Relaxed structures: I4/mcm SrS2(001) on I-42d CuInSe2(110)

4 cells of SrS2(001) on 3 of CuInSe2(110), with [100] along [001]; the film is strained by +0.6% and −4.9% in the plane and +1.6% along its normal. The learned potential PET-MAD placed the film on the substrate, for up to three pairs of terminations. DFT then relaxed up to 6 Å on each side of the interface, with the rest of the substrate held and the rest of the film rigid, and the same atoms of each slab alone.

The interface (33 Cu, 33 In, 80 S, 66 Se and 40 Sr atoms), relaxed in r2SCAN+rVV10:
252
Lattice="-9.4933 6.689 0 -2.323 -13.3781 0 0 0 56" pbc="T T F"
Se -9.264 -5.762 7.431
Se -2.161 -5.762 7.431
Se -4.551 0.927 7.431
Se -4.711 -9.3 7.598
Se -7.101 -2.611 7.598
Se -9.491 4.078 7.598
In -11.335 -6.863 8.303
In -4.231 -6.863 8.303
Cu -9.149 -3.615 8.32
Cu -2.046 -3.615 8.32
In -6.622 -0.174 8.303
Cu -4.436 3.074 8.32
Cu -8.508 -6.563 9.54
Cu -1.404 -6.563 9.54
Cu -3.794 0.126 9.54
Se -8.233 -9.035 9.644
Se -10.623 -2.346 9.644
Se -3.52 -2.346 9.644
In -3.51 -10.113 9.745
In -5.9 -3.424 9.745
In -8.29 3.265 9.745
Se -6.084 -6 9.876
Se -8.474 0.689 9.876
Se -1.371 0.689 9.876
Se -9.532 -5.927 11.644
Se -2.429 -5.927 11.644
Se -4.819 0.762 11.644
In -7.067 -10.001 11.768
Cu -4.722 -6.695 11.751
In -9.457 -3.312 11.768
In -2.354 -3.312 11.768
Cu -7.112 -0.006 11.751
Cu -0.009 -0.006 11.751
Se -4.625 -9.105 11.902
Se -7.015 -2.416 11.902
Se -9.405 4.273 11.902
Se -3.438 -12.441 13.692
Se -5.829 -5.752 13.692
Se -8.219 0.937 13.692
Cu -3.518 -10.033 13.816
In -8.265 -6.689 13.816
In -1.162 -6.689 13.816
Cu -5.908 -3.344 13.816
In -3.552 0 13.816
Cu -8.298 3.345 13.816
Se -10.718 -2.609 13.939
Se -3.614 -2.609 13.939
Se -6.004 4.08 13.939
Se -4.776 -9.298 15.738
Se -7.166 -2.609 15.738
Se -9.556 4.08 15.738
In -4.713 -6.689 15.861
Cu -9.46 -3.344 15.861
Cu -2.357 -3.344 15.861
In -7.103 0 15.861
In 0 0 15.861
Cu -4.747 3.345 15.861
Se -9.38 -5.752 15.985
Se -2.277 -5.752 15.985
Se -4.667 0.937 15.985
Se -8.185 -9.096 17.784
Se -10.575 -2.407 17.784
Se -3.472 -2.407 17.784
In -3.518 -10.033 17.907
Cu -8.265 -6.689 17.907
Cu -1.162 -6.689 17.907
In -5.908 -3.344 17.907
Cu -3.552 0 17.907
In -8.298 3.345 17.907
Se -5.971 -5.954 18.031
Se -8.361 0.735 18.031
Se -1.258 0.735 18.031
Se -9.523 -5.954 19.829
Se -2.419 -5.954 19.829
Se -4.809 0.735 19.829
Cu -4.713 -6.689 19.953
In -9.46 -3.344 19.953
In -2.357 -3.344 19.953
Cu -7.103 0 19.953
Cu 0 0 19.953
In -4.747 3.345 19.953
Se -4.634 -9.096 20.076
Se -7.024 -2.407 20.076
Se -9.414 4.282 20.076
Se -3.438 -12.441 21.875
Se -5.829 -5.752 21.875
Se -8.219 0.937 21.875
Cu -3.518 -10.033 21.998
In -8.265 -6.689 21.998
In -1.162 -6.689 21.998
Cu -5.908 -3.344 21.998
In -3.552 0 21.998
Cu -8.298 3.345 21.998
Se -10.718 -2.609 22.122
Se -3.614 -2.609 22.122
Se -6.004 4.08 22.122
Se -7.208 -2.579 23.854
Se -9.524 4.104 23.934
Se -4.743 -9.371 24.007
In -4.685 -6.771 24.003
Cu -9.466 -3.406 24.01
Cu -2.307 -3.305 23.998
In -7.037 0.028 24.006
Cu -4.729 3.318 24.027
Se -2.291 -5.705 24.113
In -0.072 0.036 24.091
Se -9.413 -5.781 24.202
Se -4.602 0.914 24.25
Se -10.738 -2.341 25.75
In -5.747 -3.35 25.845
Se -8.223 -9.054 25.915
Se -3.394 -2.264 25.88
Cu -10.531 0.063 25.945
Se -5.983 -5.908 26.091
In -8.283 3.292 26.082
Cu -8.278 -6.629 26.152
Se -8.246 0.703 26.184
Se -1.278 0.729 26.308
In -3.619 -9.999 26.365
Cu -3.654 0.13 26.431
In -2.275 -3.669 27.738
In -9.345 -3.142 27.706
Se -2.288 -6.169 27.913
Cu -4.668 -6.394 28.037
Se -9.58 -5.787 27.975
Se -6.887 -2.502 27.996
In -4.876 3.294 28.044
Cu -9.404 6.385 28.025
Se -4.917 -8.754 28.314
Cu -7.027 -0.095 28.254
Se -9.385 3.975 28.376
Se -4.772 0.728 28.508
S -3.523 -11.104 29.476
S -4.027 -3.285 29.639
S -8.847 0.027 29.606
S -4.918 -5.145 29.884
S -9.757 -1.821 29.89
S -0.887 0.24 30.015
S -8.82 -5.443 30.153
S -5.799 3.98 30.223
Sr -2.142 -6.113 31.113
Sr -6.967 -2.938 31.127
Sr -10.33 -7.726 31.266
Sr -6.477 -7.065 31.309
Sr -3.39 2.346 31.275
Sr -7.287 1.608 31.361
Sr -11.052 -3.799 31.495
Sr -2.635 -1.667 31.494
S -4.061 -7.541 33.147
S -9.687 2.076 33.139
S -0.437 -2.517 33.226
S -4.997 -1.288 33.199
S -8.199 -0.924 33.242
S -3.799 -9.63 33.285
S -5.516 -4.559 33.328
S -3.429 -4.232 33.251
S -10.293 -1.225 33.293
S -5.193 0.81 33.261
S -2.247 -12.621 33.438
S -6.992 -9.247 33.436
S -8.51 -6.313 33.395
S -8.734 -4.222 33.363
S -2.001 0.49 33.411
S -6.737 3.782 33.441
Sr -6.262 -6.911 35.241
Sr -2.12 -6.074 35.24
Sr -11.009 -3.567 35.241
Sr -6.867 -2.73 35.24
Sr -2.727 -1.894 35.241
Sr -7.474 1.45 35.241
Sr -3.332 2.287 35.24
Sr -8.079 5.631 35.24
S -3.431 -11.72 37.182
S -4.916 -8.795 37.182
S -8.178 -8.376 37.182
S -2.861 -8.372 37.18
S -9.663 -5.45 37.182
S -4.346 -5.448 37.179
S -7.608 -5.028 37.18
S -1.381 -3.778 37.182
S -4.643 -3.359 37.182
S -9.092 -2.103 37.179
S -6.128 -0.433 37.182
S -0.811 -0.431 37.179
S -9.39 -0.014 37.182
S -4.073 -0.011 37.18
S -5.557 2.914 37.179
S -8.819 3.334 37.18
Sr -6.261 -6.91 39.12
Sr -2.121 -6.075 39.122
Sr -11.008 -3.566 39.12
Sr -6.868 -2.731 39.122
Sr -2.726 -1.894 39.12
Sr -7.473 1.451 39.12
Sr -3.333 2.286 39.122
Sr -8.08 5.631 39.122
S -2.255 -12.553 41.061
S -3.74 -9.628 41.06
S -7.002 -9.208 41.061
S -4.037 -7.539 41.062
S -8.486 -6.284 41.06
S -5.522 -4.614 41.063
S -8.784 -4.195 41.062
S -3.467 -4.191 41.061
S -0.502 -2.523 41.062
S -10.269 -1.269 41.063
S -4.951 -1.267 41.06
S -8.213 -0.847 41.061
S -1.987 0.403 41.063
S -5.249 0.822 41.062
S -9.698 2.078 41.06
S -6.734 3.747 41.063
Sr -6.262 -6.911 43.002
Sr -2.12 -6.074 43.001
Sr -11.009 -3.567 43.002
Sr -6.867 -2.73 43.001
Sr -2.727 -1.894 43.002
Sr -7.474 1.45 43.002
Sr -3.332 2.287 43.001
Sr -8.079 5.631 43.001
S -3.482 -11.731 44.918
S -8.229 -8.386 44.918
S -4.296 -5.436 44.92
S -4.694 -3.369 44.918
S -9.043 -2.091 44.92
S -0.761 -0.419 44.92
S -9.44 -0.025 44.918
S -5.508 2.926 44.92
S -4.911 -8.832 44.983
S -2.868 -8.337 44.98
S -9.658 -5.487 44.983
S -7.615 -4.993 44.98
S -1.376 -3.815 44.983
S -6.123 -0.471 44.983
S -4.08 0.024 44.98
S -8.827 3.368 44.98
Sr -6.263 -6.911 46.79
Sr -11.01 -3.567 46.79
Sr -2.728 -1.894 46.79
Sr -7.475 1.45 46.79
Sr -2.119 -6.074 46.99
Sr -6.866 -2.729 46.99
Sr -3.331 2.287 46.99
Sr -8.078 5.632 46.99
S -2.327 -12.381 48.548
S -7.074 -9.036 48.548
S -3.539 -4.02 48.548
S -8.286 -0.675 48.548
S -5.477 -4.787 48.558
S -10.223 -1.442 48.558
S -1.942 0.23 48.558
S -6.689 3.575 48.558

The strained slab of I4/mcm SrS2(001) alone (80 S and 40 Sr atoms), relaxed in r2SCAN+rVV10:
120
Lattice="-9.4933 6.689 0 -2.323 -13.3781 0 0 0 33.6" pbc="T T F"
S -9.208 0.486 7.259
S -3.534 -11.758 7.431
S -4.376 -5.486 7.5
S -4.577 -3.433 7.45
S -0.878 -0.42 7.458
S -9.575 -1.531 7.567
S -8.676 -5.275 7.927
S -5.68 3.854 7.96
Sr -10.114 -7.594 8.873
Sr -6.559 -6.947 8.91
Sr -7.164 -2.996 8.864
Sr -10.877 -3.753 8.996
Sr -5.759 -10.934 9.131
Sr -1.994 -6.228 9.057
Sr -2.723 -1.921 9.135
Sr -7.357 1.75 9.109
S -4.082 -7.565 10.943
S -3.712 -9.636 10.988
S -0.464 -2.534 10.987
S -4.975 -1.272 10.977
S -8.184 -0.873 11.045
S -5.243 0.813 11.017
S -9.676 2.071 11.036
S -2.264 -12.601 11.077
S -5.525 -4.606 11.064
S -3.456 -4.235 11.057
S -2.008 0.415 11.066
S -8.784 -4.221 11.247
S -10.238 -1.29 11.162
S -7.002 -9.191 11.268
S -8.493 -6.283 11.254
S -6.722 3.781 11.265
Sr -6.261 -6.916 13.011
Sr -2.12 -6.079 13.01
Sr -11.008 -3.571 13.011
Sr -6.866 -2.735 13.01
Sr -2.726 -1.899 13.011
Sr -7.473 1.445 13.011
Sr -3.331 2.282 13.01
Sr -8.078 5.627 13.01
S -4.345 -5.452 14.949
S -9.092 -2.108 14.949
S -0.81 -0.436 14.949
S -5.557 2.909 14.949
S -3.431 -11.725 14.952
S -4.915 -8.799 14.952
S -8.178 -8.38 14.952
S -2.86 -8.377 14.95
S -9.662 -5.455 14.952
S -7.607 -5.032 14.95
S -1.381 -3.783 14.952
S -4.643 -3.364 14.952
S -6.127 -0.438 14.952
S -9.389 -0.019 14.952
S -4.072 -0.016 14.95
S -8.819 3.329 14.95
Sr -6.26 -6.915 16.89
Sr -2.121 -6.08 16.892
Sr -11.007 -3.571 16.89
Sr -6.867 -2.735 16.892
Sr -2.725 -1.898 16.89
Sr -7.472 1.446 16.89
Sr -3.332 2.282 16.892
Sr -8.079 5.626 16.892
S -2.254 -12.558 18.831
S -3.739 -9.633 18.83
S -7.001 -9.213 18.831
S -4.037 -7.544 18.832
S -8.486 -6.289 18.83
S -5.521 -4.619 18.832
S -8.783 -4.2 18.832
S -3.466 -4.196 18.831
S -0.502 -2.527 18.832
S -10.268 -1.274 18.832
S -4.951 -1.272 18.83
S -8.213 -0.852 18.831
S -1.987 0.398 18.832
S -5.248 0.817 18.832
S -9.698 2.073 18.83
S -6.733 3.743 18.832
Sr -6.261 -6.916 20.772
Sr -2.12 -6.079 20.77
Sr -11.008 -3.571 20.772
Sr -6.866 -2.735 20.77
Sr -2.726 -1.899 20.772
Sr -7.473 1.445 20.772
Sr -3.331 2.282 20.77
Sr -8.078 5.627 20.77
S -3.481 -11.736 22.688
S -8.228 -8.391 22.688
S -4.296 -5.44 22.69
S -4.693 -3.374 22.688
S -9.042 -2.096 22.69
S -0.761 -0.423 22.69
S -9.44 -0.03 22.688
S -5.508 2.921 22.69
S -4.91 -8.837 22.753
S -2.868 -8.342 22.75
S -9.657 -5.492 22.753
S -7.614 -4.998 22.75
S -1.376 -3.82 22.753
S -6.122 -0.476 22.753
S -4.08 0.019 22.75
S -8.826 3.364 22.75
Sr -6.262 -6.916 24.56
Sr -11.009 -3.572 24.56
Sr -2.727 -1.899 24.56
Sr -7.474 1.445 24.56
Sr -2.118 -6.079 24.76
Sr -6.865 -2.734 24.76
Sr -3.33 2.283 24.76
Sr -8.077 5.627 24.76
S -2.327 -12.386 26.317
S -7.073 -9.041 26.317
S -5.476 -4.791 26.328
S -3.538 -4.024 26.317
S -10.223 -1.447 26.328
S -8.285 -0.68 26.317
S -1.941 0.225 26.328
S -6.688 3.57 26.328
